Relaxed surfaces of IrW (Pmma)

Miller indices refer to the conventional cell with roughly a = 4.5 Å, b = 2.8 Å, c = 4.8 Å. A slab's termination, or an adsorbate's site, needn't be the most stable one. Unless it was free, the lattice is the bulk crystal's, which may come from another functional.

A (001) slab (4 Ir and 4 W atoms), relaxed in r2SCAN:
8
Lattice="2.7659 0 0 0 4.4565 0 0 0 22.6863" pbc="T T F"
Ir 1.383 1.114 7.45
W 0 3.342 8.108
W 0 1.114 9.742
Ir 1.383 3.342 10.483
Ir 1.383 1.114 12.203
W 0 3.342 12.944
W 0 1.114 14.578
Ir 1.383 3.342 15.236

A (001) slab with H2O added as an adsorbate (2 H, 16 Ir, 1 O and 16 W atoms), relaxed in r2SCAN with the first 16 atoms held:
35
Lattice="5.5318 4.4565 0 -5.5318 4.4565 0 0 0 22.6863" pbc="T T F"
Ir -1.383 1.114 6.2
Ir 1.383 1.114 6.2
Ir -1.383 5.571 6.2
Ir 1.383 5.571 6.2
W -2.766 3.342 6.858
W 0 3.342 6.858
W 2.766 3.342 6.858
W 0 7.799 6.858
W 0 1.114 8.492
W -2.766 5.571 8.492
W 0 5.571 8.492
W 2.766 5.571 8.492
Ir -4.149 3.342 9.233
Ir -1.383 3.342 9.233
Ir 1.383 3.342 9.233
Ir 4.149 3.342 9.233
Ir -1.383 1.118 10.95
Ir -1.383 5.568 10.945
Ir 1.382 1.118 10.955
Ir 1.384 5.574 10.955
W 2.767 3.347 11.687
W -2.749 3.351 11.703
W -0.016 3.35 11.702
W -0.002 7.803 11.686
W 0.013 1.085 13.318
W 2.753 5.544 13.319
W -2.767 5.562 13.322
W -0.001 5.563 13.322
Ir 1.391 3.329 13.983
Ir 4.149 3.345 13.983
Ir -1.383 3.359 14.033
Ir 1.374 7.786 13.982
H -0.744 2.138 16.406
H -2.257 2.381 16.439
O -1.409 2.839 16.355

A (001) slab with H2O added as an adsorbate (2 H, 16 Ir, 1 O and 16 W atoms), relaxed in r2SCAN with the first 16 atoms held:
35
Lattice="5.5318 4.4565 0 -5.5318 4.4565 0 0 0 22.6863" pbc="T T F"
Ir -1.383 1.114 6.2
Ir 1.383 1.114 6.2
Ir -1.383 5.571 6.2
Ir 1.383 5.571 6.2
W -2.766 3.342 6.858
W 0 3.342 6.858
W 2.766 3.342 6.858
W 0 7.799 6.858
W 0 1.114 8.492
W -2.766 5.571 8.492
W 0 5.571 8.492
W 2.766 5.571 8.492
Ir -4.149 3.342 9.233
Ir -1.383 3.342 9.233
Ir 1.383 3.342 9.233
Ir 4.149 3.342 9.233
Ir -1.374 1.114 10.956
Ir 1.374 1.114 10.956
Ir -1.384 5.571 10.953
Ir 1.384 5.571 10.953
W -2.769 3.342 11.673
W 0 3.322 11.701
W 2.769 3.342 11.673
W 0 7.814 11.697
W -2.763 5.579 13.305
W 0 5.571 13.328
W 2.763 5.579 13.305
W 0 1.103 13.393
Ir -1.398 3.381 13.972
Ir 1.398 3.381 13.972
Ir -1.403 7.76 13.976
Ir 1.403 7.76 13.976
O 0 1.005 15.798
H -0.778 1.538 16.034
H 0.778 1.538 16.034

A (001) slab with NH3 added as an adsorbate (3 H, 16 Ir, 1 N and 16 W atoms), relaxed in r2SCAN with the first 16 atoms held:
36
Lattice="5.5318 4.4565 0 -5.5318 4.4565 0 0 0 22.6863" pbc="T T F"
Ir -1.383 1.114 6.2
Ir 1.383 1.114 6.2
Ir -1.383 5.571 6.2
Ir 1.383 5.571 6.2
W -2.766 3.342 6.858
W 0 3.342 6.858
W 2.766 3.342 6.858
W 0 7.799 6.858
W 0 1.114 8.492
W -2.766 5.571 8.492
W 0 5.571 8.492
W 2.766 5.571 8.492
Ir -4.149 3.342 9.233
Ir -1.383 3.342 9.233
Ir 1.383 3.342 9.233
Ir 4.149 3.342 9.233
Ir -4.149 5.57 10.946
Ir 1.383 5.572 10.946
Ir -1.382 5.572 10.957
Ir 4.149 5.569 10.957
W -2.769 3.342 11.689
W 0.021 3.342 11.697
W 2.742 3.342 11.701
W 0.002 7.799 11.692
W -0.004 1.124 13.322
W -2.752 5.567 13.321
W -0.004 5.561 13.322
W 2.779 5.574 13.321
Ir -4.15 3.342 13.982
Ir -1.401 3.342 13.985
Ir -1.366 7.799 13.98
Ir 1.383 3.342 14.059
N 1.42 3.342 16.301
H 1.903 2.517 16.636
H 1.903 4.167 16.636
H 0.473 3.342 16.662

A (001) slab with NH3 added as an adsorbate (3 H, 16 Ir, 1 N and 16 W atoms), relaxed in r2SCAN with the first 16 atoms held:
36
Lattice="5.5318 4.4565 0 -5.5318 4.4565 0 0 0 22.6863" pbc="T T F"
Ir -1.383 1.114 6.2
Ir 1.383 1.114 6.2
Ir -1.383 5.571 6.2
Ir 1.383 5.571 6.2
W -2.766 3.342 6.858
W 0 3.342 6.858
W 2.766 3.342 6.858
W 0 7.799 6.858
W 0 1.114 8.492
W -2.766 5.571 8.492
W 0 5.571 8.492
W 2.766 5.571 8.492
Ir -4.149 3.342 9.233
Ir -1.383 3.342 9.233
Ir 1.383 3.342 9.233
Ir 4.149 3.342 9.233
Ir -1.371 1.114 10.957
Ir 1.371 1.114 10.956
Ir -1.383 5.571 10.955
Ir 1.383 5.571 10.955
W -2.767 3.342 11.664
W 0 3.321 11.703
W 2.766 3.342 11.664
W 0 7.82 11.702
W -2.766 5.57 13.295
W 0.001 5.567 13.327
W 2.768 5.57 13.296
W 0.001 1.113 13.439
Ir -1.407 3.394 13.975
Ir 1.408 3.393 13.974
Ir -1.406 7.746 13.973
Ir 1.406 7.747 13.973
N 0 1.124 15.782
H -0.05 2.085 16.122
H 4.729 5.074 16.149
H 0.848 0.701 16.152

A (100) slab (4 Ir and 4 W atoms), relaxed in r2SCAN:
8
Lattice="2.7659 0 0 0 4.8266 0 0 0 21.4247" pbc="T T F"
Ir 1.383 0.854 7.407
W 0 3.23 7.488
W 0 1.586 9.527
Ir 1.383 3.961 9.608
Ir 1.383 0.865 11.817
W 0 3.241 11.897
W 0 1.596 13.936
Ir 1.383 3.973 14.018

A (100) slab with H2O added as an adsorbate (2 H, 16 Ir, 1 O and 16 W atoms), relaxed in r2SCAN with the first 16 atoms held:
35
Lattice="5.5318 4.8266 0 -5.5318 4.8266 0 0 0 21.4247" pbc="T T F"
W -2.766 3.23 6.238
W 0 3.23 6.238
W 2.766 3.23 6.238
Ir -4.149 5.68 6.157
Ir -1.383 5.68 6.157
Ir 1.383 5.68 6.157
Ir 4.149 5.68 6.157
W 0 8.057 6.238
W 0 1.586 8.277
W -2.766 6.412 8.277
W 0 6.412 8.277
W 2.766 6.412 8.277
Ir -4.149 3.961 8.358
Ir -1.383 3.961 8.358
Ir 1.383 3.961 8.358
Ir 4.149 3.961 8.358
W -2.768 3.245 10.635
W 2.768 3.246 10.634
Ir -4.157 5.698 10.568
Ir -1.383 5.694 10.557
Ir 1.383 5.695 10.556
Ir 4.155 5.698 10.566
W 0 8.075 10.64
W 0.002 3.235 10.669
W -0.004 1.556 12.74
W -2.759 6.428 12.671
W 0.002 6.434 12.688
W 2.754 6.426 12.674
Ir -4.139 3.956 12.765
Ir -1.388 3.998 12.758
Ir 1.393 3.995 12.76
Ir 4.142 3.956 12.765
O -0.003 1.632 15.03
H 0.524 2.42 15.235
H 0.518 0.864 15.305

A (100) slab with H2O added as an adsorbate (2 H, 16 Ir, 1 O and 16 W atoms), relaxed in r2SCAN with the first 16 atoms held:
35
Lattice="5.5318 4.8266 0 -5.5318 4.8266 0 0 0 21.4247" pbc="T T F"
W -2.766 3.23 6.238
W 0 3.23 6.238
W 2.766 3.23 6.238
Ir -4.149 5.68 6.157
Ir -1.383 5.68 6.157
Ir 1.383 5.68 6.157
Ir 4.149 5.68 6.157
W 0 8.057 6.238
W 0 1.586 8.277
W -2.766 6.412 8.277
W 0 6.412 8.277
W 2.766 6.412 8.277
Ir -4.149 3.961 8.358
Ir -1.383 3.961 8.358
Ir 1.383 3.961 8.358
Ir 4.149 3.961 8.358
W -2.768 3.24 10.641
W 0.009 3.242 10.649
W 2.758 3.243 10.647
Ir -4.15 5.689 10.554
Ir -1.384 5.692 10.562
Ir 1.383 5.68 10.57
Ir 4.149 5.691 10.561
W 0.003 8.067 10.64
W -0.017 1.577 12.671
W -2.747 6.405 12.668
W -0.01 6.449 12.682
W 2.772 6.443 12.682
Ir -4.149 3.971 12.774
Ir -1.392 3.966 12.765
Ir 1.382 4.004 12.804
Ir 4.159 3.966 12.768
O 1.462 3.903 15.166
H 2.381 4.184 15.291
H 0.915 4.65 15.442

A (100) slab with NH3 added as an adsorbate (3 H, 16 Ir, 1 N and 16 W atoms), relaxed in r2SCAN with the first 16 atoms held:
36
Lattice="5.5318 4.8266 0 -5.5318 4.8266 0 0 0 21.4247" pbc="T T F"
W -2.766 3.23 6.238
W 0 3.23 6.238
W 2.766 3.23 6.238
Ir -4.149 5.68 6.157
Ir -1.383 5.68 6.157
Ir 1.383 5.68 6.157
Ir 4.149 5.68 6.157
W 0 8.057 6.238
W 0 1.586 8.277
W -2.766 6.412 8.277
W 0 6.412 8.277
W 2.766 6.412 8.277
Ir -4.149 3.961 8.358
Ir -1.383 3.961 8.358
Ir 1.383 3.961 8.358
Ir 4.149 3.961 8.358
W 0.003 3.246 10.633
W 2.766 3.248 10.641
Ir -4.148 5.694 10.554
Ir -1.384 5.693 10.554
Ir 1.392 5.699 10.566
Ir 4.14 5.698 10.566
W -0.004 8.073 10.633
W -2.766 3.234 10.674
W 0.011 1.599 12.668
W -2.766 6.437 12.689
W -0.011 6.425 12.668
Ir -4.158 3.998 12.756
Ir -1.374 3.998 12.757
Ir 1.37 3.951 12.767
Ir 4.161 3.952 12.768
W 2.766 6.377 12.768
N 2.765 6.439 15.051
H -1.928 2.067 15.396
H 2.728 5.493 15.418
H 1.963 6.958 15.393

A (100) slab with NH3 added as an adsorbate (3 H, 16 Ir, 1 N and 16 W atoms), relaxed in r2SCAN with the first 16 atoms held:
36
Lattice="5.5318 4.8266 0 -5.5318 4.8266 0 0 0 21.4247" pbc="T T F"
W -2.766 3.23 6.238
W 0 3.23 6.238
W 2.766 3.23 6.238
Ir -4.149 5.68 6.157
Ir -1.383 5.68 6.157
Ir 1.383 5.68 6.157
Ir 4.149 5.68 6.157
W 0 8.057 6.238
W 0 1.586 8.277
W -2.766 6.412 8.277
W 0 6.412 8.277
W 2.766 6.412 8.277
Ir -4.149 3.961 8.358
Ir -1.383 3.961 8.358
Ir 1.383 3.961 8.358
Ir 4.149 3.961 8.358
Ir -4.149 5.688 10.549
W -2.771 3.24 10.642
Ir -1.382 5.691 10.559
Ir 1.383 5.674 10.566
Ir 4.149 5.691 10.559
W 0.006 8.066 10.642
W 0.013 3.247 10.65
W 2.753 3.247 10.65
W -0.017 1.576 12.662
W -2.748 6.402 12.662
W -0.014 6.443 12.681
W 2.781 6.443 12.681
Ir -4.148 3.967 12.78
Ir -1.397 3.958 12.771
Ir 4.165 3.958 12.771
Ir 1.383 4.038 12.852
N 1.387 3.951 15.062
H 0.566 3.456 15.393
H 2.225 3.478 15.387
H 1.377 4.888 15.448
